Relaxed point defects in HfTi2N2 (Immm)

Each is one defect in a periodic cell, named by the atoms that it adds and removes. Nearby atoms may have rearranged, and its site needn't be the most stable one. Unless it was free, the lattice is the bulk crystal's, which may come from another functional.

One interstitial H atom (HHf9N18Ti18), relaxed in r2SCAN with the lattice free:
46
Lattice="-4.664 -6.15 4.826 -4.664 6.15 4.826 -4.664 6.15 -4.826" pbc="T T T"
Ti -6.231 4.053 -2.989
Ti -3.121 4.053 -2.989
Ti -6.224 8.154 -2.999
Ti -4.676 6.098 -1.778
N -7.784 4.055 -1.574
N -4.676 4.054 -1.57
N -7.79 8.154 -1.568
Hf -9.34 4.074 0.021
Hf -6.23 4.058 0.019
Hf -3.122 4.058 0.019
Hf -9.34 8.154 0.02
Hf -6.231 8.154 0.017
Hf -9.34 12.233 0.021
H -9.34 2.004 0.519
N -7.787 -0.05 1.612
N -1.564 -0.05 1.612
N -4.676 -0.045 1.607
N -7.787 4.058 1.612
N -4.676 4.053 1.607
N -7.784 8.154 1.605
Ti -4.676 -2.096 1.828
Ti -7.792 2.004 1.827
Ti -4.676 2.004 1.832
Ti -10.895 6.105 1.837
Ti -7.785 6.105 1.837
Ti -4.676 6.104 1.828
Ti -6.232 -0.044 3.026
Ti -3.12 -0.044 3.026
Ti -9.34 4.059 3.048
Ti -6.232 4.051 3.026
Ti -3.12 4.051 3.026
Ti -9.34 8.154 3.031
Ti -6.237 8.154 3.019
N -6.232 -2.096 3.252
N -9.34 2.004 3.252
N -6.225 2.004 3.258
N -12.448 6.103 3.252
N -9.34 6.103 3.256
N -6.232 6.103 3.252
Hf -7.785 2.004 4.843
Hf -10.894 6.1 4.845
Hf -7.786 6.1 4.845
N -6.228 -2.092 6.438
N -9.34 2.004 6.429
N -6.232 2.004 6.431
Ti -7.779 2.004 7.845

One interstitial O atom (Hf15N30OTi30), relaxed in r2SCAN with the lattice free:
76
Lattice="0 0 9.596 -7.7816 -6.1709 -4.798 7.7816 -6.171 4.798" pbc="T T T"
N -6.217 -6.171 -3.222
Ti -7.775 -6.171 -1.821
Ti -4.657 -6.186 -1.82
N -4.662 -8.227 -1.595
N -4.639 -4.115 -1.581
Hf -3.096 -8.227 -0.004
Hf -3.096 -4.288 -0.004
N -4.662 -8.227 1.586
N -1.531 -8.227 1.586
N 1.588 -8.227 1.596
N -4.639 -4.115 1.572
N -1.553 -4.115 1.572
N 1.564 -4.111 1.576
Ti -1.536 -10.267 1.812
Ti 1.582 -10.283 1.813
Ti -7.775 -6.171 1.813
Ti -4.657 -6.186 1.812
Ti -1.536 -6.186 1.812
Ti 1.582 -6.171 1.813
Ti -1.564 -2.056 1.751
Ti 1.562 -2.056 1.79
Ti -3.096 -8.227 2.995
Ti 0.027 -8.227 2.999
Ti 3.153 -8.227 3.038
Ti -3.096 -4.13 2.995
Ti 0.007 -4.112 2.977
Ti 3.125 -4.096 2.978
N 0.025 -10.282 3.214
N -6.217 -6.171 3.214
N -3.096 -6.179 3.218
N 0.025 -6.171 3.214
N 3.142 -6.168 3.217
N 0.001 -2.056 3.193
Hf 1.57 -10.381 4.794
Hf -1.534 -10.29 4.794
O 4.685 -8.227 4.794
Hf -4.659 -6.163 4.794
Hf -1.534 -6.163 4.794
Hf 1.57 -6.073 4.794
Hf 4.685 -5.995 4.794
Hf -1.548 -2.056 4.794
Hf 1.556 -2.056 4.794
N 0.025 -10.282 6.374
N -3.096 -6.179 6.37
N 0.025 -6.171 6.374
N 3.142 -6.168 6.37
N 6.228 -6.168 6.37
N 0.001 -2.056 6.394
Ti 3.153 -8.227 6.549
Ti -3.096 -8.227 6.592
Ti 0.027 -8.227 6.588
Ti -3.096 -4.13 6.593
Ti 0.007 -4.112 6.611
Ti 3.125 -4.096 6.61
Ti -1.536 -10.267 7.776
Ti 1.582 -10.283 7.775
Ti -1.536 -6.186 7.776
Ti 1.582 -6.171 7.775
Ti 4.685 -6.153 7.793
Ti -1.564 -2.056 7.836
Ti 1.562 -2.056 7.797
N -1.531 -8.227 8.001
N 1.588 -8.227 7.991
N 4.685 -8.227 7.968
N -1.553 -4.115 8.015
N 1.564 -4.111 8.012
N 4.685 -4.104 8.016
Hf 0.019 -12.244 9.592
Hf 0.033 -8.227 9.592
Hf 3.137 -8.227 9.592
Hf 0.019 -4.21 9.592
Hf 3.123 -4.119 9.592
N 4.685 -8.227 11.216
N 4.685 -4.104 11.168
Ti 4.685 -6.153 11.391
N 6.228 -6.168 12.814

One interstitial B atom (BHf15N30Ti30), relaxed in r2SCAN with the lattice free:
76
Lattice="0 0 9.6091 -7.7774 -6.1899 -4.8046 7.7774 -6.1899 4.8046" pbc="T T T"
N -6.225 -6.161 -3.207
Ti -4.673 -6.205 -1.818
N -4.675 -8.26 -1.605
N -4.655 -4.139 -1.585
Hf -3.104 -8.26 -0.004
Hf -3.109 -4.222 -0.004
N -4.675 -8.26 1.597
N -1.562 -8.26 1.59
N 1.565 -8.26 1.59
N -1.55 -4.169 1.597
N 1.552 -4.169 1.597
N -4.655 -4.139 1.576
Ti -1.481 -2.07 1.688
Ti 1.484 -2.07 1.688
Ti -1.567 -10.29 1.837
Ti 1.57 -10.29 1.837
Ti -4.673 -6.205 1.81
Ti -1.567 -6.229 1.837
Ti 1.57 -6.23 1.837
Ti 0.001 -12.37 3.005
Ti -3.135 -8.26 3.006
Ti 0.001 -8.26 3.011
Ti 3.137 -8.26 3.006
Ti 0.001 -4.15 3.005
Ti -3.101 -4.125 2.986
Ti 3.104 -4.125 2.986
N 0.001 -10.315 3.225
N -6.225 -6.161 3.199
N -3.12 -6.191 3.22
N 0.001 -6.205 3.225
N 3.123 -6.191 3.22
N 0.001 -2.07 3.175
Hf -1.559 -10.344 4.8
Hf 1.562 -10.344 4.8
Hf -1.559 -6.176 4.8
Hf 1.562 -6.176 4.8
Hf -4.666 -6.108 4.8
Hf 4.669 -6.108 4.8
Hf -1.553 -2.07 4.8
Hf 1.556 -2.07 4.8
N 0.001 -10.315 6.376
N -3.12 -6.191 6.381
N 0.001 -6.205 6.376
N 3.123 -6.191 6.381
N 6.228 -6.161 6.402
N 0.001 -2.07 6.426
Ti 0.001 -12.37 6.596
Ti -3.135 -8.26 6.595
Ti 0.001 -8.26 6.59
Ti 3.137 -8.26 6.595
Ti 0.001 -4.15 6.596
Ti -3.101 -4.125 6.614
Ti 3.104 -4.125 6.614
Ti -1.567 -10.29 7.764
Ti 1.57 -10.29 7.764
Ti -1.567 -6.229 7.764
Ti 1.57 -6.23 7.764
Ti 4.676 -6.205 7.791
Ti -1.481 -2.07 7.912
Ti 1.484 -2.07 7.912
N -1.562 -8.26 8.011
N 1.565 -8.26 8.011
N 4.677 -8.26 8.004
N -1.55 -4.169 8.004
N 1.552 -4.169 8.004
N 4.657 -4.139 8.024
Hf 0.001 -12.238 9.605
Hf 0.001 -8.26 9.605
Hf 3.106 -8.26 9.605
Hf 0.001 -4.282 9.605
Hf 3.112 -4.222 9.605
B 0.001 -2.07 9.605
N 4.677 -8.26 11.206
N 4.657 -4.139 11.186
Ti 4.676 -6.205 11.419
N 6.228 -6.161 12.808

One interstitial S atom (Hf15N30STi30), relaxed in r2SCAN with the lattice free:
76
Lattice="0 0 9.6568 -7.7955 -6.1901 -4.8284 7.7955 -6.1901 4.8284" pbc="T T T"
N -6.235 -6.203 -3.251
Ti -4.665 -6.234 -1.86
Ti -7.779 -6.198 -1.835
N -4.662 -8.264 -1.609
N -4.642 -4.164 -1.609
Hf -3.098 -8.264 -0.004
Hf -3.098 -4.535 -0.004
N -4.662 -8.264 1.601
N -1.534 -8.264 1.601
N 1.569 -8.264 1.582
N -4.642 -4.164 1.6
N -1.554 -4.164 1.6
N 1.56 -4.135 1.577
Ti 1.583 -10.331 1.827
Ti -7.779 -6.198 1.827
Ti 1.583 -6.198 1.827
Ti -1.545 -2.074 1.84
Ti 1.559 -2.074 1.806
Ti -1.531 -10.294 1.851
Ti -4.665 -6.234 1.851
Ti -1.531 -6.234 1.851
Ti -3.098 -8.264 3.018
Ti 0.04 -8.264 3.014
Ti 3.145 -8.264 2.979
Ti -3.098 -4.169 3.013
Ti 0.017 -4.14 2.993
Ti 3.13 -4.104 2.969
N 0.039 -10.326 3.243
N -6.235 -6.203 3.243
N 0.039 -6.203 3.243
N 3.153 -6.174 3.22
N 0.03 -2.074 3.238
N -3.098 -6.217 3.254
Hf 1.591 -10.427 4.824
Hf -1.525 -10.324 4.824
S 4.697 -8.264 4.824
Hf -4.671 -6.204 4.824
Hf -1.525 -6.204 4.824
Hf 1.591 -6.101 4.824
Hf 4.697 -5.803 4.824
Hf -1.541 -2.074 4.824
Hf 1.575 -2.074 4.824
N 0.039 -10.326 6.406
N -3.098 -6.217 6.395
N 0.039 -6.203 6.406
N 3.153 -6.174 6.429
N 6.242 -6.174 6.429
N 0.03 -2.074 6.411
Ti -3.098 -8.264 6.63
Ti 0.04 -8.264 6.634
Ti -3.098 -4.169 6.635
Ti 3.145 -8.264 6.669
Ti 0.017 -4.14 6.655
Ti 3.13 -4.104 6.68
Ti -1.531 -10.294 7.797
Ti 1.583 -10.331 7.821
Ti -1.531 -6.234 7.797
Ti 1.583 -6.198 7.821
Ti 4.697 -6.169 7.841
Ti -1.545 -2.074 7.808
Ti 1.559 -2.074 7.843
N -1.534 -8.264 8.047
N -1.554 -4.164 8.048
N 1.569 -8.264 8.066
N 4.697 -8.264 8.054
N 1.56 -4.135 8.071
N 4.697 -4.121 8.082
Hf 0.008 -12.291 9.653
Hf 0.024 -8.264 9.653
Hf 3.14 -8.264 9.653
Hf 0.008 -4.237 9.653
Hf 3.124 -4.134 9.653
N 4.697 -4.121 11.223
N 4.697 -8.264 11.251
Ti 4.697 -6.169 11.464
N 6.242 -6.174 12.877

One interstitial F atom (FHf15N30Ti30), relaxed in r2SCAN with the lattice free:
76
Lattice="0 0 9.631 -7.8 -6.164 -4.8155 7.8 -6.164 4.8155" pbc="T T T"
N -6.259 -6.186 -3.213
Ti -4.681 -6.164 -1.798
N -4.681 -8.228 -1.559
N -4.671 -4.112 -1.555
Hf 0 -12.024 0.026
Hf -3.134 -8.228 0.026
Hf 0 -8.228 0.026
Hf 0 -4.432 0.026
Hf -3.113 -4.18 0.026
F 0 -2.064 0.026
N -4.681 -8.228 1.611
N -1.562 -8.228 1.62
N 1.562 -8.228 1.62
N -4.671 -4.112 1.607
N -1.541 -4.106 1.603
N 1.541 -4.106 1.603
Ti -4.681 -6.164 1.849
Ti -1.561 -10.271 1.855
Ti 1.561 -10.271 1.855
Ti -1.561 -6.186 1.855
Ti 1.561 -6.186 1.855
Ti -1.601 -2.064 1.887
Ti 1.601 -2.064 1.887
Ti 0 -12.321 3.025
Ti -3.12 -8.228 3.031
Ti 0 -8.228 3.039
Ti 3.119 -8.228 3.031
Ti -3.119 -4.128 3.018
Ti 0 -4.135 3.025
Ti 3.119 -4.128 3.018
N 0 -2.064 3.221
N 0 -10.275 3.265
N -6.259 -6.186 3.264
N -3.13 -6.18 3.26
N 0 -6.181 3.264
N 3.129 -6.18 3.26
Hf -1.567 -10.281 4.841
Hf 1.567 -10.281 4.841
Hf -1.567 -6.175 4.841
Hf 1.567 -6.175 4.841
Hf -4.687 -6.112 4.841
Hf 4.687 -6.112 4.841
Hf -1.552 -2.064 4.841
Hf 1.552 -2.064 4.841
N 0 -10.275 6.418
N -3.13 -6.18 6.422
N 0 -6.181 6.418
N 3.129 -6.18 6.422
N 6.259 -6.186 6.418
N 0 -2.064 6.462
Ti 0 -8.228 6.644
Ti 0 -12.321 6.657
Ti -3.12 -8.228 6.652
Ti 3.119 -8.228 6.652
Ti -3.119 -4.128 6.665
Ti 0 -4.135 6.657
Ti 3.119 -4.128 6.665
Ti -1.561 -10.271 7.828
Ti 1.561 -10.271 7.828
Ti -1.561 -6.186 7.828
Ti 1.561 -6.186 7.828
Ti 4.681 -6.164 7.833
Ti -1.601 -2.064 7.795
Ti 1.601 -2.064 7.795
N -1.562 -8.228 8.063
N 1.562 -8.228 8.063
N 4.681 -8.228 8.072
N -1.541 -4.106 8.08
N 1.541 -4.106 8.08
N 4.67 -4.112 8.076
Hf 3.133 -8.228 9.657
Hf 3.113 -4.18 9.657
N 4.681 -8.228 11.242
N 4.67 -4.112 11.238
Ti 4.681 -6.164 11.48
N 6.259 -6.186 12.895
